Relaxed crystal structures

Sc6ZrGe (P-6m2), relaxed in r2SCAN:
{"group": "P-6m2", "cell": {"a": 6.422, "c": 5.086}, "sites": [["Zr", "1c", "1/3", "2/3", 0], ["Sc", "3j", 0.8276, 0.1724, 0], ["Ge", "1f", "2/3", "1/3", 0.5], ["Sc", "3k", 0.1708, 0.8292, 0.5]]}

Sc6WGe (Amm2), relaxed in r2SCAN:
{"group": "Amm2", "cell": {"a": 8.536, "b": 3.794, "c": 10.919}, "sites": [["W", "2a", 0, 0, 0.74], ["Sc", "2a", 0, 0, 0.4263], ["Sc", "4c", 0.185, 0, 0.1178], ["Ge", "2b", 0.5, 0, 0.2334], ["Sc", "2b", 0.5, 0, 0.5477], ["Sc", "4c", 0.3048, 0, 0.84]]}

Ti6AlGe (P4/mmm), relaxed in r2SCAN:
{"group": "P4/mmm", "cell": {"a": 4.01, "c": 8.07}, "sites": [["Al", "1a", 0, 0, 0], ["Ti", "1c", 0.5, 0.5, 0], ["Ti", "1d", 0.5, 0.5, 0.5], ["Ti", "4i", 0, 0.5, 0.2532], ["Ge", "1b", 0, 0, 0.5]]}

ScTi6Ge (P-6m2), relaxed in r2SCAN:
{"group": "P-6m2", "cell": {"a": 5.879, "c": 4.632}, "sites": [["Sc", "1c", "1/3", "2/3", 0], ["Ti", "3j", 0.829, 0.171, 0], ["Ge", "1f", "2/3", "1/3", 0.5], ["Ti", "3k", 0.1637, 0.8363, 0.5]]}

Ti6AlGe (Amm2), relaxed in r2SCAN:
{"group": "Amm2", "cell": {"a": 8.678, "b": 3.035, "c": 10.163}, "sites": [["Al", "2a", 0, 0, 0.74], ["Ti", "2a", 0, 0, 0.4647], ["Ti", "4c", 0.226, 0, 0.13], ["Ge", "2b", 0.5, 0, 0.2675], ["Ti", "2b", 0.5, 0, 0.5489], ["Ti", "4c", 0.2805, 0, 0.8686]]}

Ti3Ge (Cmcm), no spin, relaxed in r2SCAN:
{"group": "Cmcm", "cell": {"a": 3.348, "b": 9.947, "c": 8.013}, "sites": [["Ti", "4c", 0, 0.0573, 0.25], ["Ti", "8f", 0, 0.3658, 0.037], ["Ge", "4c", 0, 0.7664, 0.25]]}
